Relaxed structures: YOBr on BiITe

In the stack, the two sheets are strained by up to about 3% to share a cell.

The stack (Bi11Br24I11O24Te11Y24), relaxed in r2SCAN+rVV10:
105
Lattice="11.4896 0 0 0.4128 15.485 0 0 0 27.0382" pbc="T T F"
I 2.457 0.441 6.978
I 9.807 1.856 6.982
I 5.669 3.264 6.979
I 1.523 4.668 6.98
I 8.87 6.083 6.982
I 4.73 7.488 6.983
I 0.588 8.895 6.983
I 7.935 10.308 6.983
I 3.798 11.707 6.982
I 11.147 13.117 6.983
I 7.012 14.527 6.981
Bi 7.35 1.405 9.08
Bi 3.212 2.813 9.066
Bi 10.555 4.223 9.07
Bi 6.419 5.629 9.079
Bi 2.277 7.04 9.072
Bi 9.623 8.446 9.08
Bi 5.488 9.854 9.086
Bi 1.345 11.261 9.08
Bi 8.694 12.668 9.086
Bi 4.556 14.075 9.079
Bi 0.413 15.482 9.074
Te 4.901 0.953 10.806
Te 0.761 2.376 10.784
Te 8.103 3.781 10.809
Te 3.957 5.174 10.793
Te 11.303 6.602 10.794
Te 7.165 7.999 10.818
Te 3.023 9.404 10.807
Te 10.378 10.821 10.817
Te 6.241 12.22 10.823
Te 2.108 13.632 10.806
Te 9.455 15.046 10.815
Br 0.351 2.1 14.505
Br 4.18 2.123 14.478
Br 8.018 2.096 14.47
Br 0.478 5.963 14.492
Br 4.301 5.994 14.494
Br 8.13 5.976 14.462
Br 0.575 9.842 14.464
Br 4.41 9.854 14.476
Br 8.23 9.851 14.464
Br 0.657 13.721 14.476
Br 4.497 13.726 14.461
Br 8.324 13.713 14.471
Y 2.225 0.169 16.13
Y 6.056 0.168 16.127
Y 9.884 0.169 16.129
Y 2.328 4.041 16.133
Y 6.158 4.041 16.129
Y 9.988 4.041 16.131
Y 2.432 7.913 16.13
Y 6.261 7.913 16.127
Y 10.09 7.913 16.128
Y 2.535 11.783 16.127
Y 6.365 11.783 16.125
Y 10.193 11.784 16.126
O 2.277 2.104 17.245
O 6.106 2.105 17.241
O 9.934 2.104 17.245
O 2.38 5.977 17.246
O 6.211 5.977 17.243
O 10.039 5.977 17.241
O 2.483 9.848 17.242
O 6.314 9.848 17.243
O 10.143 9.848 17.24
O 2.586 13.718 17.241
O 6.416 13.718 17.241
O 10.245 13.718 17.243
O 0.31 0.167 17.257
O 4.141 0.169 17.253
O 7.969 0.168 17.255
O 0.412 4.04 17.259
O 4.244 4.041 17.257
O 8.072 4.04 17.254
O 0.516 7.912 17.254
O 4.347 7.914 17.256
O 8.177 7.912 17.253
O 0.619 11.782 17.252
O 4.45 11.784 17.253
O 8.279 11.782 17.254
Y 0.361 2.104 18.371
Y 4.192 2.105 18.37
Y 8.021 2.104 18.37
Y 0.465 5.977 18.37
Y 4.296 5.977 18.371
Y 8.125 5.977 18.37
Y 0.568 9.848 18.369
Y 4.399 9.848 18.37
Y 8.228 9.848 18.37
Y 0.671 13.718 18.37
Y 4.502 13.718 18.37
Y 8.331 13.718 18.37
Br 2.224 0.17 20.02
Br 6.054 0.17 20.02
Br 9.884 0.17 20.021
Br 2.327 4.042 20.021
Br 6.157 4.042 20.02
Br 9.986 4.042 20.02
Br 2.43 7.913 20.02
Br 6.261 7.913 20.021
Br 10.09 7.913 20.02
Br 2.534 11.784 20.02
Br 6.363 11.784 20.02
Br 10.193 11.784 20.02
